Relaxed point defects in Pt5SnSi (P4/mmm)

Each is one defect in a periodic cell, named by the atoms that it adds and removes. Nearby atoms may have rearranged, and its site needn't be the most stable one. Unless it was free, the lattice is the bulk crystal's, which may come from another functional.

One Pt vacancy (Pt39Si8Sn8), relaxed in r2SCAN:
55
Lattice="0 -7.9567 7.0422 -7.9567 0 7.0422 -15.9134 -15.9134 14.0845" pbc="T T T"
Si -3.978 -3.978 3.521
Si 0 -3.978 3.521
Si -3.978 0 3.521
Pt -1.987 -3.978 4.959
Pt -3.978 -1.987 4.959
Pt -7.957 -7.957 7.042
Pt -4.01 -7.957 7.042
Sn -5.968 -5.968 7.042
Sn -1.94 -6.017 7.042
Pt -7.957 -4.01 7.042
Pt -3.978 -3.978 7.042
Sn -6.017 -1.94 7.042
Pt -3.979 -9.944 9.126
Pt -9.944 -3.979 9.126
Pt -7.957 -9.937 9.153
Pt -9.937 -7.957 9.153
Pt -5.977 -7.957 9.153
Pt -7.957 -5.977 9.153
Si -11.935 -11.935 10.563
Si -7.957 -11.935 10.563
Si -11.935 -7.957 10.563
Si -7.957 -7.957 10.637
Pt -9.944 -11.936 12.001
Pt -5.97 -11.936 12.001
Pt -11.936 -9.944 12.001
Pt -11.936 -5.97 12.001
Pt -7.957 -9.95 12.057
Pt -9.95 -7.957 12.057
Pt -5.963 -7.957 12.057
Pt -7.957 -5.963 12.057
Pt -11.903 -15.913 14.084
Sn -13.974 -13.974 14.084
Sn -9.946 -13.924 14.084
Pt -15.913 -11.903 14.084
Pt -11.935 -11.935 14.084
Sn -13.924 -9.946 14.084
Sn -9.897 -9.897 14.084
Pt -15.913 -17.907 16.112
Pt -17.907 -15.913 16.112
Pt -13.92 -15.913 16.112
Pt -15.913 -13.92 16.112
Pt -11.935 -17.9 16.168
Pt -11.935 -13.927 16.168
Pt -17.9 -11.935 16.168
Pt -13.927 -11.935 16.168
Si -15.913 -15.913 17.532
Pt -13.927 -19.891 19.043
Pt -15.913 -17.893 19.016
Pt -17.893 -15.913 19.016
Pt -13.934 -15.913 19.016
Pt -19.891 -13.927 19.043
Pt -15.913 -13.934 19.016
Sn -17.902 -17.902 21.127
Pt -19.892 -21.883 23.21
Pt -21.883 -19.892 23.21

One Sn vacancy (Pt40Si8Sn7), relaxed in r2SCAN:
55
Lattice="0 -7.9567 7.0422 -7.9567 0 7.0422 -15.9134 -15.9134 14.0845" pbc="T T T"
Pt -1.985 -3.98 4.963
Pt -3.98 -1.985 4.963
Sn -5.968 -5.968 7.042
Pt -7.955 -9.95 9.122
Pt -3.98 -9.95 9.122
Pt -9.95 -7.955 9.122
Pt -5.968 -7.964 9.116
Pt -7.964 -5.968 9.116
Pt -9.95 -3.98 9.122
Si -11.945 -11.945 10.572
Si -7.947 -7.947 10.572
Pt -9.95 -11.936 12.005
Pt -5.968 -11.928 12.01
Pt -11.936 -9.95 12.005
Pt -7.955 -9.941 12.005
Pt -9.941 -7.955 12.005
Pt -5.968 -7.922 12.019
Pt -11.928 -5.968 12.01
Pt -7.922 -5.968 12.019
Pt -15.866 -15.866 14.084
Pt -11.983 -15.866 14.084
Sn -10.002 -13.924 14.084
Pt -15.866 -11.983 14.084
Pt -11.983 -11.983 14.084
Pt -7.966 -11.926 14.084
Sn -13.924 -10.002 14.084
Sn -9.946 -9.946 14.084
Pt -11.926 -7.966 14.084
Pt -13.924 -15.879 16.15
Pt -15.879 -13.924 16.15
Pt -11.97 -13.924 16.15
Pt -13.924 -11.97 16.15
Pt -15.912 -17.898 16.164
Pt -11.936 -17.898 16.164
Pt -17.898 -15.912 16.164
Pt -17.898 -11.936 16.164
Si -15.904 -19.901 17.614
Si -19.901 -15.904 17.614
Si -15.904 -15.904 17.597
Si -11.945 -15.904 17.597
Si -15.904 -11.945 17.597
Si -11.945 -11.945 17.597
Pt -15.912 -17.907 19.047
Pt -17.907 -15.912 19.047
Pt -13.924 -19.927 19.061
Pt -13.924 -15.921 19.053
Pt -19.927 -13.924 19.061
Pt -15.921 -13.924 19.053
Sn -17.847 -21.881 21.127
Pt -19.882 -19.882 21.127
Sn -17.903 -17.903 21.127
Sn -21.881 -17.847 21.127
Pt -15.923 -15.923 21.127
Pt -19.884 -21.881 23.201
Pt -21.881 -19.884 23.201

One Si vacancy (Pt40Si7Sn8), relaxed in r2SCAN:
55
Lattice="0 -7.9567 7.0422 -7.9567 0 7.0422 -15.9134 -15.9134 14.0845" pbc="T T T"
Si -3.978 -3.978 3.521
Pt -1.988 -3.979 4.96
Pt -3.979 -1.988 4.96
Pt -3.978 -7.957 7.042
Sn -5.981 -5.981 7.005
Pt -7.957 -3.978 7.042
Pt -3.978 -3.978 7.042
Pt -7.957 -9.955 9.125
Pt -3.979 -9.945 9.125
Pt -9.955 -7.957 9.125
Pt -5.959 -7.957 9.125
Pt -7.957 -5.959 9.125
Pt -9.945 -3.979 9.125
Si -11.935 -11.935 10.563
Si -7.957 -7.957 10.563
Pt -9.945 -11.935 12.002
Pt -5.968 -11.935 12.002
Pt -7.957 -9.955 12.002
Pt -11.935 -9.945 12.002
Pt -9.955 -7.957 12.002
Pt -5.959 -7.957 12.002
Pt -11.935 -5.968 12.002
Pt -7.957 -5.959 12.002
Sn -9.932 -13.938 14.048
Sn -13.938 -9.932 14.048
Pt -15.913 -15.913 14.087
Pt -11.935 -15.913 14.084
Sn -13.938 -13.938 14.121
Pt -15.913 -11.935 14.084
Pt -11.935 -11.935 14.084
Sn -9.932 -9.932 14.121
Pt -15.913 -17.854 16.199
Pt -11.935 -17.902 16.167
Pt -17.854 -15.913 16.199
Pt -13.973 -15.913 16.199
Pt -15.913 -13.973 16.199
Pt -11.935 -13.925 16.167
Pt -17.902 -11.935 16.167
Pt -13.925 -11.935 16.167
Si -15.913 -19.838 17.606
Si -19.838 -15.913 17.606
Si -11.989 -15.913 17.606
Si -15.913 -11.989 17.606
Pt -13.925 -19.892 19.044
Pt -15.913 -17.854 19.013
Pt -17.854 -15.913 19.013
Pt -13.973 -15.913 19.013
Pt -15.913 -13.973 19.013
Pt -19.892 -13.925 19.044
Sn -17.889 -17.889 21.09
Pt -15.913 -15.913 21.125
Sn -17.889 -21.895 21.164
Sn -21.895 -17.889 21.164
Pt -19.892 -21.882 23.209
Pt -21.882 -19.892 23.209
